Relaxed structures from a DFT study of these cases:
- MoCl5 adsorbed on a full inhibitor layer of acetylacetone (enol) (bound by Hacac → C5H7O2* + ½ H2; 2.5 per nm²) on bare Ru(0001)
- the reaction [C5H7O2]* + MoCl5 → Cl* + [C5H7O2]MoCl4* at a full inhibitor layer of acetylacetone (enol) (bound by Hacac → C5H7O2* + ½ H2; 2.5 per nm²) on bare Ru(0001)
- the reaction MoCl5 → MoCl4* + Cl* at a full inhibitor layer of acetylacetone (enol) (bound by Hacac → C5H7O2* + ½ H2; 2.5 per nm²) on bare Ru(0001)
- the reaction MoCl5 → MoCl5* (between the inhibitors) at a full inhibitor layer of acetylacetone (enol) (bound by Hacac → C5H7O2* + ½ H2; 2.5 per nm²) on bare Ru(0001)
- MoCl5 adsorbed on a full inhibitor layer of acetylacetone (enol) (bound by Hacac → C5H7O2* + ½ H2; 2.5 per nm²), less one molecule per cell, on bare Ru(0001)
- the reaction MoCl5 → MoCl4* + Cl* at a full inhibitor layer of acetylacetone (enol) (bound by Hacac → C5H7O2* + ½ H2; 2.5 per nm²), less one molecule per cell, on bare Ru(0001)

They can include metastable forms and reference structures, such as a clean host or a free molecule. Learned potentials proposed many of the starting structures, and made any amorphous part.

A slab (C20Cl5H28MoO8Ru100, net moment 2.7 μB), relaxed in r2SCAN+rVV10 with the first 50 atoms held:
162
Lattice="13.485 0 0 -6.7425 11.6784 0 0 0 27.5" pbc="T T F"
Ru 0 1.557 6
Ru 2.697 1.557 6
Ru 5.394 1.557 6
Ru 8.091 1.557 6
Ru 10.788 1.557 6
Ru -1.349 3.893 6
Ru 1.348 3.893 6
Ru 4.045 3.893 6
Ru 6.742 3.893 6
Ru 9.439 3.893 6
Ru -2.697 6.229 6
Ru 0 6.229 6
Ru 2.697 6.229 6
Ru 5.394 6.229 6
Ru 8.091 6.229 6
Ru -4.046 8.564 6
Ru -1.349 8.564 6
Ru 1.348 8.564 6
Ru 4.045 8.564 6
Ru 6.742 8.564 6
Ru -5.394 10.9 6
Ru -2.697 10.9 6
Ru 0 10.9 6
Ru 2.697 10.9 6
Ru 5.394 10.9 6
Ru 1.348 0.779 8.126
Ru 4.045 0.779 8.126
Ru 6.742 0.779 8.126
Ru 9.439 0.779 8.126
Ru 12.136 0.779 8.126
Ru 0 3.114 8.126
Ru 2.697 3.114 8.126
Ru 5.394 3.114 8.126
Ru 8.091 3.114 8.126
Ru 10.788 3.114 8.126
Ru -1.349 5.45 8.126
Ru 1.348 5.45 8.126
Ru 4.045 5.45 8.126
Ru 6.742 5.45 8.126
Ru 9.439 5.45 8.126
Ru -2.697 7.786 8.126
Ru 0 7.786 8.126
Ru 2.697 7.786 8.126
Ru 5.394 7.786 8.126
Ru 8.091 7.786 8.126
Ru -4.046 10.121 8.126
Ru -1.349 10.121 8.126
Ru 1.348 10.121 8.126
Ru 4.045 10.121 8.126
Ru 6.742 10.121 8.126
Ru 5.393 1.55 10.231
Ru 0.006 1.562 10.249
Ru 2.687 1.567 10.247
Ru 8.104 1.551 10.241
Ru 10.774 1.555 10.245
Ru 1.355 3.902 10.247
Ru 6.749 3.903 10.245
Ru 5.4 6.226 10.244
Ru -1.358 8.57 10.25
Ru 1.35 8.565 10.235
Ru 0.001 10.903 10.243
Ru 2.705 10.896 10.233
Ru -1.367 3.884 10.263
Ru 4.029 3.907 10.27
Ru 9.454 3.897 10.279
Ru -2.706 6.227 10.251
Ru 0.011 6.22 10.267
Ru 2.707 6.211 10.253
Ru 8.096 6.237 10.267
Ru 4.051 8.543 10.25
Ru -4.047 8.559 10.251
Ru 6.745 8.57 10.271
Ru -5.399 10.904 10.258
Ru -2.7 10.9 10.253
Ru 5.415 10.898 10.253
Ru 5.423 3.111 12.245
Ru 9.443 0.707 12.34
Ru 1.33 0.788 12.325
Ru 4.021 0.806 12.284
Ru 6.747 0.802 12.274
Ru 12.149 0.806 12.291
Ru 0.018 3.129 12.269
Ru 2.727 3.057 12.343
Ru 8.099 3.106 12.282
Ru -1.343 5.429 12.273
Ru 6.756 5.434 12.286
Ru -2.663 7.779 12.291
Ru -0.008 7.78 12.254
Ru 2.675 7.799 12.274
Ru 5.382 7.772 12.305
Ru -4.021 10.133 12.287
Ru -1.32 10.144 12.284
Ru 1.32 10.127 12.282
Ru 4.079 10.099 12.292
Ru 6.726 10.131 12.303
Ru 10.804 3.068 12.374
Ru 9.47 5.43 12.358
Ru 1.306 5.47 12.37
Ru 8.079 7.806 12.38
Ru 4.089 5.415 12.467
H 3.964 0.979 14.148
C 3.184 10.906 14.129
H 12.073 0.947 14.222
C 3.43 2.021 14.173
H 4.233 10.439 14.169
C 11.074 1.48 14.32
Cl 6.734 2.253 14.257
C 2.364 6.416 14.449
C -3.871 7.016 14.44
O 2.595 7.724 14.37
O -2.764 7.751 14.387
Cl -0.087 9.794 14.366
H 6.683 10.646 14.402
O 1.349 0.94 14.467
C 9.712 5.594 14.513
C 1.046 5.896 14.534
C 4.843 5.993 14.468
O 5.055 7.399 14.468
C 8.341 7.689 14.547
H 4.105 7.775 14.546
C 8.23 9.094 14.455
O -4.103 9.866 14.455
C 9.935 0.581 14.6
H -0.185 2.969 14.643
H 6.872 5.177 14.595
C 3.505 5.53 14.564
H -3.339 9.2 14.572
H 4.147 2.612 14.741
H 2.477 10.278 14.666
H 0.274 6.611 14.815
H -2.806 5.268 14.868
C 2.253 1.718 14.967
C 11.207 2.683 15.048
H -1.086 4.459 15.003
H 3.324 4.56 15.009
H 0.973 4.931 15.021
H 8.895 5.073 15.002
H 7.51 7.158 14.985
C 7.049 9.799 15.025
C -0.995 3.402 15.244
C 5.942 5.272 15.181
H 6.237 9.102 15.202
O 9.025 0.982 15.445
H 5.637 4.263 15.446
H 0.398 0.746 15.773
H 9.525 2.423 15.867
O 10.26 3.109 15.86
Mo 7.115 0.299 16.033
H 7.354 10.266 15.967
H 6.191 5.808 16.103
C 2.131 2.191 16.302
H -0.724 3.337 16.302
Cl -1.918 11.608 16.435
O 0.187 0.931 16.73
H 2.931 2.79 16.712
C 1.141 1.756 17.145
Cl 1.285 10.345 17.381
Cl 7.234 2.12 17.499
C 1.045 2.12 18.577
H 0.05 2.516 18.796
H 1.803 2.847 18.855
H 1.168 1.222 19.187

A slab (C15Cl5H21MoO6Ru100, net moment 2.8 μB), relaxed in r2SCAN+rVV10 with the first 50 atoms held:
148
Lattice="13.485 0 0 -6.7425 11.6784 0 0 0 25" pbc="T T F"
Ru 0 1.557 6
Ru 2.697 1.557 6
Ru 5.394 1.557 6
Ru 8.091 1.557 6
Ru 10.788 1.557 6
Ru -1.349 3.893 6
Ru 1.348 3.893 6
Ru 4.045 3.893 6
Ru 6.742 3.893 6
Ru 9.439 3.893 6
Ru -2.697 6.229 6
Ru 0 6.229 6
Ru 2.697 6.229 6
Ru 5.394 6.229 6
Ru 8.091 6.229 6
Ru -4.046 8.564 6
Ru -1.349 8.564 6
Ru 1.348 8.564 6
Ru 4.045 8.564 6
Ru 6.742 8.564 6
Ru -5.394 10.9 6
Ru -2.697 10.9 6
Ru 0 10.9 6
Ru 2.697 10.9 6
Ru 5.394 10.9 6
Ru 1.348 0.779 8.126
Ru 4.045 0.779 8.126
Ru 6.742 0.779 8.126
Ru 9.439 0.779 8.126
Ru 12.136 0.779 8.126
Ru 0 3.114 8.126
Ru 2.697 3.114 8.126
Ru 5.394 3.114 8.126
Ru 8.091 3.114 8.126
Ru 10.788 3.114 8.126
Ru -1.349 5.45 8.126
Ru 1.348 5.45 8.126
Ru 4.045 5.45 8.126
Ru 6.742 5.45 8.126
Ru 9.439 5.45 8.126
Ru -2.697 7.786 8.126
Ru 0 7.786 8.126
Ru 2.697 7.786 8.126
Ru 5.394 7.786 8.126
Ru 8.091 7.786 8.126
Ru -4.046 10.121 8.126
Ru -1.349 10.121 8.126
Ru 1.348 10.121 8.126
Ru 4.045 10.121 8.126
Ru 6.742 10.121 8.126
Ru 2.686 1.541 10.242
Ru 0 1.554 10.243
Ru 5.397 1.553 10.235
Ru 4.042 3.904 10.247
Ru 2.707 6.219 10.247
Ru 5.395 6.225 10.241
Ru 1.347 8.572 10.245
Ru -2.698 10.889 10.246
Ru 0.013 10.907 10.238
Ru 2.712 10.903 10.226
Ru 8.103 1.555 10.253
Ru 10.787 1.553 10.26
Ru -1.343 3.899 10.269
Ru 1.352 3.9 10.26
Ru 6.752 3.897 10.266
Ru 9.446 3.9 10.265
Ru -2.705 6.231 10.259
Ru 0.007 6.219 10.263
Ru 8.093 6.237 10.267
Ru -4.049 8.559 10.254
Ru -1.349 8.565 10.254
Ru 4.044 8.56 10.263
Ru 6.74 8.563 10.275
Ru -5.397 10.895 10.26
Ru 5.383 10.905 10.253
Ru 1.31 0.798 12.299
Ru 4.043 0.779 12.265
Ru 6.721 0.774 12.27
Ru 12.131 0.77 12.279
Ru -0.006 3.096 12.3
Ru 2.717 3.092 12.261
Ru 5.4 3.097 12.258
Ru 8.102 3.117 12.314
Ru 10.822 3.113 12.287
Ru 6.745 5.432 12.289
Ru -1.338 5.452 12.284
Ru -2.662 7.803 12.311
Ru -0.012 7.788 12.261
Ru 2.669 7.808 12.295
Ru 5.362 7.764 12.313
Ru -4.032 10.149 12.293
Ru -1.344 10.132 12.266
Ru 1.311 10.103 12.314
Ru 4.045 10.128 12.278
Ru 6.694 10.127 12.331
Ru 4.08 5.399 12.436
Ru 9.476 5.447 12.359
Ru 1.302 5.465 12.361
Ru 8.074 7.791 12.369
Ru 9.488 0.803 12.46
H 6.395 10.6 14.152
O 6.797 0.681 14.345
Cl 4.074 2.109 14.269
C 4.818 5.883 14.444
O 2.559 7.585 14.388
O -2.836 7.877 14.423
C 8.104 9.133 14.395
C 0.813 10.103 14.45
C 1.068 11.506 14.435
C 9.385 1.783 14.46
O 8.277 2.666 14.488
H 11.001 3.256 14.527
H 6.888 5.15 14.488
C 3.486 5.4 14.545
C 9.745 5.671 14.523
C 1.01 5.753 14.544
C 2.33 6.269 14.452
C -3.908 7.096 14.467
O 5.027 7.288 14.483
C 8.274 7.724 14.53
O -4.243 9.955 14.498
C 9.141 0.383 14.578
Cl 0.708 1.526 14.562
H 7.479 2.032 14.567
H 4.074 7.653 14.568
H -3.464 9.298 14.65
H -0.215 9.852 14.723
H 0.245 6.474 14.828
C 6.85 9.789 14.82
H -2.749 5.39 14.876
H 1.558 9.459 14.906
H 3.324 4.421 14.982
H 0.9 4.77 14.993
H 8.949 5.102 14.997
H 7.453 7.175 14.966
H 6.086 9.053 15.038
H 3.165 11.433 15.019
C 10.592 2.397 15.093
C 5.95 5.136 15.079
H 11.392 1.666 15.199
H 5.685 4.091 15.229
H 7.053 10.403 15.708
Mo 2.729 0.599 15.908
H 10.323 2.793 16.079
H 6.187 5.584 16.051
Cl -2.075 11.128 16.465
Cl 2.828 2.568 17.128
Cl -5.329 11.2 17.5

A slab (C15Cl5H21MoO6Ru100, net moment 2.8 μB), relaxed in r2SCAN+rVV10 with the first 50 atoms held:
148
Lattice="13.485 0 0 -6.7425 11.6784 0 0 0 25" pbc="T T F"
Ru 0 1.557 6
Ru 2.697 1.557 6
Ru 5.394 1.557 6
Ru 8.091 1.557 6
Ru 10.788 1.557 6
Ru -1.349 3.893 6
Ru 1.348 3.893 6
Ru 4.045 3.893 6
Ru 6.742 3.893 6
Ru 9.439 3.893 6
Ru -2.697 6.229 6
Ru 0 6.229 6
Ru 2.697 6.229 6
Ru 5.394 6.229 6
Ru 8.091 6.229 6
Ru -4.046 8.564 6
Ru -1.349 8.564 6
Ru 1.348 8.564 6
Ru 4.045 8.564 6
Ru 6.742 8.564 6
Ru -5.394 10.9 6
Ru -2.697 10.9 6
Ru 0 10.9 6
Ru 2.697 10.9 6
Ru 5.394 10.9 6
Ru 1.348 0.779 8.126
Ru 4.045 0.779 8.126
Ru 6.742 0.779 8.126
Ru 9.439 0.779 8.126
Ru 12.136 0.779 8.126
Ru 0 3.114 8.126
Ru 2.697 3.114 8.126
Ru 5.394 3.114 8.126
Ru 8.091 3.114 8.126
Ru 10.788 3.114 8.126
Ru -1.349 5.45 8.126
Ru 1.348 5.45 8.126
Ru 4.045 5.45 8.126
Ru 6.742 5.45 8.126
Ru 9.439 5.45 8.126
Ru -2.697 7.786 8.126
Ru 0 7.786 8.126
Ru 2.697 7.786 8.126
Ru 5.394 7.786 8.126
Ru 8.091 7.786 8.126
Ru -4.046 10.121 8.126
Ru -1.349 10.121 8.126
Ru 1.348 10.121 8.126
Ru 4.045 10.121 8.126
Ru 6.742 10.121 8.126
Ru 2.686 1.54 10.244
Ru 0.001 1.553 10.244
Ru 5.397 1.552 10.236
Ru 4.042 3.903 10.248
Ru 2.707 6.219 10.247
Ru 5.394 6.224 10.241
Ru 1.347 8.572 10.245
Ru -2.698 10.888 10.246
Ru 0.013 10.907 10.238
Ru 2.712 10.904 10.226
Ru 8.103 1.555 10.252
Ru 10.787 1.554 10.259
Ru -1.343 3.899 10.267
Ru 1.352 3.899 10.258
Ru 6.751 3.896 10.266
Ru 9.445 3.901 10.264
Ru -2.705 6.231 10.259
Ru 0.007 6.22 10.263
Ru 8.093 6.236 10.267
Ru -4.05 8.559 10.253
Ru -1.349 8.565 10.254
Ru 4.043 8.56 10.262
Ru 6.74 8.563 10.275
Ru -5.398 10.897 10.261
Ru 5.384 10.905 10.252
Ru 1.308 0.801 12.306
Ru 4.043 0.777 12.267
Ru 6.724 0.771 12.271
Ru 12.132 0.772 12.277
Ru -0.01 3.102 12.292
Ru 2.714 3.09 12.263
Ru 5.398 3.093 12.26
Ru 8.101 3.117 12.313
Ru 10.825 3.114 12.287
Ru 6.745 5.43 12.288
Ru -1.338 5.452 12.283
Ru -2.663 7.804 12.312
Ru -0.011 7.788 12.262
Ru 2.669 7.806 12.295
Ru 5.362 7.763 12.313
Ru -4.032 10.148 12.292
Ru -1.345 10.131 12.267
Ru 1.315 10.103 12.312
Ru 4.045 10.128 12.277
Ru 6.695 10.127 12.333
Ru 4.079 5.397 12.436
Ru 9.475 5.448 12.36
Ru 1.301 5.462 12.361
Ru 8.073 7.789 12.365
Ru 9.491 0.803 12.454
H 6.354 10.577 14.141
O 6.817 0.677 14.345
Cl 4.08 2.103 14.269
C 4.82 5.878 14.443
O 2.557 7.575 14.387
O -2.844 7.883 14.422
C 8.093 9.136 14.394
C 1.095 11.509 14.435
C 9.396 1.796 14.456
O 8.283 2.671 14.487
H 11.011 3.276 14.509
H 6.891 5.148 14.481
C 3.488 5.391 14.547
C 1.011 5.745 14.545
C 9.739 5.676 14.523
C 2.332 6.259 14.452
C -3.916 7.1 14.465
O 5.025 7.284 14.482
C 8.266 7.728 14.528
O -4.247 9.954 14.5
C 0.859 10.103 14.453
C 9.164 0.395 14.576
Cl 0.758 1.446 14.608
H 7.491 2.029 14.567
H 4.071 7.646 14.567
H -3.468 9.289 14.651
H -0.16 9.835 14.734
H 0.247 6.466 14.83
C 6.836 9.787 14.818
H -2.755 5.398 14.878
H 1.62 9.475 14.904
H 3.33 4.412 14.981
H 0.9 4.762 14.993
H 8.944 5.107 14.998
H 7.445 7.177 14.962
H 3.194 11.452 15.016
C 10.603 2.42 15.081
C 5.954 5.134 15.075
H 6.085 9.043 15.055
H 11.405 1.691 15.191
H 5.692 4.089 15.227
H 7.037 10.416 15.694
Mo 2.776 0.456 15.863
H 6.195 5.584 16.045
H 10.334 2.823 16.064
Cl -2.006 10.977 16.349
Cl 2.945 2.367 17.169
Cl -5.218 11.021 17.483

A slab (C15Cl5H21MoO6Ru100), relaxed in r2SCAN+rVV10 with the first 50 atoms held:
148
Lattice="13.485 0 0 -6.7425 11.6784 0 0 0 25" pbc="T T F"
Ru 0 1.557 6
Ru 2.697 1.557 6
Ru 5.394 1.557 6
Ru 8.091 1.557 6
Ru 10.788 1.557 6
Ru -1.349 3.893 6
Ru 1.348 3.893 6
Ru 4.045 3.893 6
Ru 6.742 3.893 6
Ru 9.439 3.893 6
Ru -2.697 6.229 6
Ru 0 6.229 6
Ru 2.697 6.229 6
Ru 5.394 6.229 6
Ru 8.091 6.229 6
Ru -4.046 8.564 6
Ru -1.349 8.564 6
Ru 1.348 8.564 6
Ru 4.045 8.564 6
Ru 6.742 8.564 6
Ru -5.394 10.9 6
Ru -2.697 10.9 6
Ru 0 10.9 6
Ru 2.697 10.9 6
Ru 5.394 10.9 6
Ru 1.348 0.779 8.126
Ru 4.045 0.779 8.126
Ru 6.742 0.779 8.126
Ru 9.439 0.779 8.126
Ru 12.136 0.779 8.126
Ru 0 3.114 8.126
Ru 2.697 3.114 8.126
Ru 5.394 3.114 8.126
Ru 8.091 3.114 8.126
Ru 10.788 3.114 8.126
Ru -1.349 5.45 8.126
Ru 1.348 5.45 8.126
Ru 4.045 5.45 8.126
Ru 6.742 5.45 8.126
Ru 9.439 5.45 8.126
Ru -2.697 7.786 8.126
Ru 0 7.786 8.126
Ru 2.697 7.786 8.126
Ru 5.394 7.786 8.126
Ru 8.091 7.786 8.126
Ru -4.046 10.121 8.126
Ru -1.349 10.121 8.126
Ru 1.348 10.121 8.126
Ru 4.045 10.121 8.126
Ru 6.742 10.121 8.126
Ru 0.007 1.565 10.242
Ru 2.681 1.57 10.233
Ru 5.395 1.578 10.249
Ru -2.7 6.229 10.249
Ru 2.71 6.216 10.248
Ru 5.399 6.22 10.243
Ru 1.343 8.577 10.242
Ru -5.399 10.891 10.217
Ru -2.718 10.903 10.237
Ru 0.01 10.907 10.232
Ru 2.699 10.905 10.236
Ru 5.403 10.91 10.235
Ru 8.099 1.555 10.252
Ru 10.784 1.554 10.263
Ru -1.358 3.897 10.258
Ru 1.358 3.884 10.267
Ru 4.049 3.913 10.251
Ru 6.744 3.895 10.272
Ru 9.437 3.894 10.26
Ru 0.006 6.217 10.255
Ru 8.086 6.233 10.27
Ru -4.05 8.543 10.265
Ru -1.351 8.559 10.25
Ru 4.047 8.558 10.253
Ru 6.756 8.558 10.27
Ru -1.367 10.129 12.244
Ru 4.066 0.748 12.284
Ru 12.155 0.742 12.304
Ru 6.712 0.769 12.263
Ru -0.006 3.125 12.342
Ru 5.357 3.105 12.324
Ru 8.084 3.111 12.311
Ru 10.802 3.108 12.28
Ru 2.683 3.181 12.346
Ru -1.337 5.441 12.27
Ru 6.738 5.429 12.293
Ru 9.471 5.429 12.327
Ru 1.326 5.504 12.345
Ru -2.657 7.778 12.31
Ru -0.006 7.774 12.261
Ru 2.687 7.834 12.27
Ru 5.403 7.769 12.288
Ru -4.045 10.128 12.284
Ru 1.29 10.105 12.313
Ru 4.078 10.134 12.272
Ru 6.726 10.133 12.295
Ru 1.312 0.721 12.38
Ru 9.448 0.812 12.431
Ru 8.099 7.805 12.365
Ru 4.072 5.432 12.462
O 6.738 0.639 14.344
Mo 2.23 1.529 14.277
Cl 5.407 10.8 14.261
Cl -3.004 11.077 14.309
C 2.405 6.513 14.446
C -3.813 6.927 14.412
O 5.114 7.433 14.437
O -2.691 7.641 14.415
O 2.702 7.808 14.375
C 1.022 11.483 14.428
C 9.3 1.783 14.462
O 8.19 2.657 14.486
H 10.966 3.197 14.491
H 6.884 5.156 14.53
C 9.762 5.502 14.463
C 4.868 6.034 14.465
C 1.038 6.116 14.462
H 4.168 7.834 14.52
C 0.802 10.079 14.462
C 9.08 0.385 14.557
H 7.395 2.021 14.555
Cl 4.565 2.498 14.625
C 3.516 5.593 14.58
Cl 0.243 2.882 14.731
H 0.347 6.936 14.679
H 7.505 7.102 14.698
C 8.432 7.658 14.678
H -0.216 9.79 14.724
H -2.731 5.18 14.777
H 1.574 9.46 14.903
H 3.325 4.628 15.029
H 8.956 4.963 14.952
H 0.785 5.187 14.959
H 3.118 11.445 14.98
C 10.508 2.391 15.09
C 5.993 5.329 15.163
H 11.276 1.64 15.253
H 5.685 4.352 15.519
H -3.143 8.699 15.553
C 8.487 8.646 15.673
H 10.232 2.854 16.044
H 6.315 5.938 16.014
H 6.383 8.76 15.98
O -3.862 9.091 16.133
C 7.305 9.154 16.395
H 7.309 10.247 16.368
Cl 1.896 0.948 16.561
H 7.4 8.87 17.447
